Relaxed structures: Cu3AsS4

In Cu3AsS4, one Cu atom in 12 (site 1 of 2) was replaced by Fe, Sn or Te. All runs used one cell of 32 atoms, in which the atoms and the lattice relaxed.

Fe substituting for Cu (site 1 of 2) in Cu3AsS4 (I-42m), 1 in 12, spin-polarized, relaxed in r2SCAN:
{"group": "I-4m2", "cell": {"a": 7.479, "c": 21.003}, "sites": [["As", "4e", 0, 0, 0.2512], ["As", "4f", 0, 0.5, 0.0017], ["Cu", "2b", 0, 0, 0.5], ["Cu", "2c", 0, 0.5, 0.25], ["Cu", "2d", 0, 0.5, 0.75], ["Cu", "16j", 0.2482, 0.2512, 0.126], ["Fe", "2a", 0, 0, 0], ["S", "8i", 0, 0.2431, 0.9352], ["S", "8i", 0, 0.2474, 0.1884], ["S", "8i", 0, 0.2494, 0.4357], ["S", "8i", 0, 0.2504, 0.6866]]}

Fe substituting for Cu (site 1 of 2) in Cu3AsS4 (I-42m), 1 in 12, spin-polarized, relaxed in PBEsol:
{"group": "I-4m2", "cell": {"a": 7.437, "c": 20.679}, "sites": [["As", "4e", 0, 0, 0.2531], ["As", "4f", 0, 0.5, 0.5026], ["Cu", "2b", 0, 0, 0.5], ["Cu", "2c", 0, 0.5, 0.25], ["Cu", "2d", 0, 0.5, 0.75], ["Cu", "16j", 0.2462, 0.2487, 0.125], ["Fe", "2a", 0, 0, 0], ["S", "8i", 0, 0.2217, 0.9364], ["S", "8i", 0, 0.2508, 0.1878], ["S", "8i", 0, 0.2518, 0.4365], ["S", "8i", 0, 0.2588, 0.6834]]}

Fe substituting for Cu (site 1 of 2) in Cu3AsS4 (I-42m), 1 in 12, spin-polarized, relaxed in r2SCAN+rVV10:
{"group": "I-4m2", "cell": {"a": 7.449, "c": 20.906}, "sites": [["As", "4e", 0, 0, 0.2512], ["As", "4f", 0, 0.5, 0.0016], ["Cu", "2b", 0, 0, 0.5], ["Cu", "2c", 0, 0.5, 0.25], ["Cu", "2d", 0, 0.5, 0.75], ["Cu", "16j", 0.2482, 0.2512, 0.1259], ["Fe", "2a", 0, 0, 0], ["S", "8i", 0, 0.2431, 0.9352], ["S", "8i", 0, 0.2478, 0.1882], ["S", "8i", 0, 0.249, 0.4357], ["S", "8i", 0, 0.2509, 0.6864]]}

Sn substituting for Cu (site 1 of 2) in Cu3AsS4 (I-42m), 1 in 12, relaxed in r2SCAN:
32
Lattice="5.3545 -5.1819 -0.1715 -5.3545 -5.1819 0.1715 0.3428 -5.1819 -10.9067" pbc="T T T"
Sn 0.329 -15.483 -10.895
Cu 0.329 -10.414 -10.895
As 3.065 -12.733 -10.665
S 4.044 -8.976 -9.669
S 1.393 -11.801 -9.381
S -1.214 -9.239 -9.4
S 1.288 -6.456 -9.15
Cu 2.722 -10.33 -8.28
Cu 0.022 -12.996 -8.046
Cu -0.079 -7.851 -8.011
Cu -2.579 -10.323 -7.919
S 1.444 -9.064 -6.847
S -1.232 -11.674 -6.707
S -1.278 -6.397 -6.741
S -3.94 -9.037 -6.571
As 0.175 -10.38 -5.463
Cu 2.835 -7.817 -5.528
Cu -2.52 -7.715 -5.356
As 0.14 -5.198 -5.421
S 1.547 -6.493 -4.177
S -1.1 -9.037 -4.141
S -3.761 -6.397 -3.972
S -1.129 -3.882 -4.037
Cu 2.894 -5.141 -2.965
Cu 0.394 -2.669 -2.872
Cu 0.293 -7.814 -2.838
Cu -2.407 -5.148 -2.604
S 4.382 -6.456 -1.905
S -1.078 -6.619 -1.503
S 1.529 -4.058 -1.484
S 1.626 -8.976 -1.387
As -2.75 -7.551 -0.218

Sn substituting for Cu (site 1 of 2) in Cu3AsS4 (I-42m), 1 in 12, relaxed in PBEsol:
32
Lattice="5.3122 -5.1482 -0.1644 -5.3122 -5.1482 0.1644 0.3296 -5.1482 -10.781" pbc="T T T"
Sn 0.316 -15.315 -10.77
Cu 0.316 -10.338 -10.77
As -2.236 -7.485 -10.4
S 3.956 -8.901 -9.498
S 1.352 -11.721 -9.284
S -1.173 -9.207 -9.313
S 1.292 -6.434 -9.059
Cu 2.668 -10.271 -8.19
Cu 0.01 -12.907 -7.951
Cu -2.555 -10.256 -7.854
Cu -0.08 -7.804 -7.933
S 1.438 -8.99 -6.78
S -1.301 -6.381 -6.703
S -1.254 -11.615 -6.642
S -3.883 -8.958 -6.539
Cu 2.807 -7.778 -5.461
As 0.16 -10.319 -5.384
As 0.142 -5.171 -5.374
Cu -2.505 -7.665 -5.297
S -1.127 -8.958 -4.055
S 1.556 -6.467 -4.116
S -1.136 -3.842 -3.978
S -3.709 -6.381 -3.891
Cu 2.857 -5.108 -2.904
Cu 0.292 -7.758 -2.807
Cu 0.382 -2.656 -2.826
Cu -2.366 -5.123 -2.568
S 4.322 -6.434 -1.864
S -1.05 -6.573 -1.474
S 1.658 -8.901 -1.425
S 1.475 -4.059 -1.446
As -2.774 -7.485 -0.194

Sn substituting for Cu (site 1 of 2) in Cu3AsS4 (I-42m), 1 in 12, relaxed in r2SCAN+rVV10:
32
Lattice="5.3346 -5.132 -0.1792 -5.3346 -5.132 0.1792 0.3579 -5.132 -10.8835" pbc="T T T"
Sn 0.344 -15.32 -10.872
Cu 0.344 -10.294 -10.872
As 3.077 -12.585 -10.643
S 4.022 -8.882 -9.653
S 1.387 -11.695 -9.364
S -1.195 -9.163 -9.392
S 1.29 -6.418 -9.137
Cu 2.705 -10.216 -8.28
Cu 0.017 -12.877 -8.029
Cu -0.09 -7.782 -7.985
Cu -2.566 -10.223 -7.91
S 1.438 -8.976 -6.83
S -1.225 -11.564 -6.692
S -1.281 -6.331 -6.733
S -3.916 -8.95 -6.555
Cu 2.832 -7.745 -5.52
As 0.181 -10.288 -5.446
As 0.149 -5.156 -5.415
Cu -2.502 -7.642 -5.341
S 1.556 -6.432 -4.169
S -1.089 -8.95 -4.126
S -1.108 -3.844 -4.031
S -3.723 -6.331 -3.949
Cu 2.896 -5.091 -2.951
Cu 0.42 -2.65 -2.876
Cu 0.313 -7.745 -2.832
Cu -2.375 -5.084 -2.58
S 4.375 -6.418 -1.903
S -1.056 -6.563 -1.496
S 1.525 -4.031 -1.469
S 1.643 -8.882 -1.387
As -2.747 -7.453 -0.217

Te substituting for Cu (site 1 of 2) in Cu3AsS4 (I-42m), 1 in 12, relaxed in r2SCAN:
32
Lattice="5.4271 -5.1148 -0.2586 -5.4271 -5.1148 0.2586 0.5217 -5.1148 -10.9026" pbc="T T T"
As -2.084 -7.464 -10.548
S 1.555 -11.806 -9.466
S 3.937 -8.826 -9.531
S -1.068 -9.168 -9.432
S 1.281 -6.328 -9.24
Cu 2.688 -10.268 -8.278
Cu 0.071 -12.845 -8.097
Cu -2.534 -10.196 -7.953
Cu -0.025 -7.749 -7.989
S 1.506 -8.961 -6.823
S -1.162 -11.526 -6.725
S -1.212 -6.306 -6.722
S -3.882 -8.905 -6.56
Cu 2.968 -7.672 -5.583
As 0.288 -5.119 -5.466
As 0.221 -10.234 -5.441
Cu -2.459 -7.624 -5.324
S 1.672 -6.411 -4.182
S -1.036 -8.905 -4.088
S -0.996 -3.847 -4.083
S -3.706 -6.306 -3.926
Cu 3.043 -5.081 -2.954
Cu 0.535 -2.634 -2.918
Cu 0.439 -7.73 -2.81
Cu -2.178 -5.153 -2.628
S 4.656 -6.328 -1.925
S 2 -8.826 -1.634
S 1.578 -4.053 -1.474
S -1.045 -6.691 -1.441
As -2.833 -7.464 -0.1
Te -0.006 -9.917 -0.002
Cu -0.006 -5.224 -0.002

Te substituting for Cu (site 1 of 2) in Cu3AsS4 (I-42m), 1 in 12, relaxed in PBEsol:
32
Lattice="5.4028 -5.0396 -0.2474 -5.4028 -5.0396 0.2474 0.5024 -5.0396 -10.7854" pbc="T T T"
As 3.333 -12.354 -10.714
S 1.496 -11.636 -9.368
S -1.032 -9.031 -9.357
S 3.89 -8.736 -9.413
S 1.304 -6.238 -9.171
Cu 2.633 -10.144 -8.172
Cu 0.049 -12.691 -8.014
Cu -2.504 -10.041 -7.912
Cu -0.008 -7.612 -7.932
S 1.5 -8.803 -6.764
S -1.191 -11.382 -6.682
S -1.241 -6.237 -6.678
S -3.836 -8.766 -6.538
Cu 2.947 -7.565 -5.519
As 0.201 -10.093 -5.375
As 0.29 -5.053 -5.414
Cu -2.456 -7.522 -5.271
S 1.681 -6.343 -4.107
S -1.077 -8.766 -4.005
S -1.01 -3.763 -4.026
S -3.671 -6.237 -3.864
Cu 2.995 -5.001 -2.878
Cu 0.499 -2.572 -2.858
Cu 0.442 -7.652 -2.776
Cu -2.143 -5.104 -2.617
S 4.589 -6.238 -1.866
S 2.004 -8.736 -1.624
S -1.005 -6.597 -1.421
S 1.523 -3.992 -1.433
As -2.842 -7.314 -0.076
Te -0.006 -9.665 -0.002
Cu -0.006 -5.116 -0.002

Te substituting for Cu (site 1 of 2) in Cu3AsS4 (I-42m), 1 in 12, relaxed in r2SCAN+rVV10:
32
Lattice="5.4099 -5.0613 -0.2609 -5.4099 -5.0613 0.2609 0.526 -5.0613 -10.8759" pbc="T T T"
As 3.348 -12.424 -10.783
S 3.914 -8.74 -9.514
S 1.543 -11.7 -9.449
S -1.051 -9.081 -9.421
S 1.279 -6.269 -9.227
Cu 2.655 -10.159 -8.265
Cu 0.065 -12.725 -8.077
Cu -0.031 -7.667 -7.97
Cu -2.52 -10.089 -7.945
S 1.499 -8.861 -6.806
S -1.16 -11.411 -6.712
S -1.217 -6.234 -6.713
S -3.861 -8.814 -6.546
Cu 2.962 -7.594 -5.571
As 0.292 -5.071 -5.457
As 0.222 -10.132 -5.423
Cu -2.448 -7.541 -5.31
S 1.674 -6.35 -4.169
S -1.035 -8.814 -4.073
S -0.985 -3.8 -4.075
S -3.679 -6.234 -3.907
Cu 3.034 -5.028 -2.936
Cu 0.545 -2.606 -2.91
Cu 0.449 -7.664 -2.803
Cu -2.141 -5.098 -2.615
S 4.645 -6.269 -1.914
S 2.01 -8.74 -1.627
S 1.565 -4.02 -1.459
S -1.029 -6.639 -1.431
As -2.834 -7.362 -0.097
Te -0.006 -9.779 -0.002
Cu -0.006 -5.152 -0.002
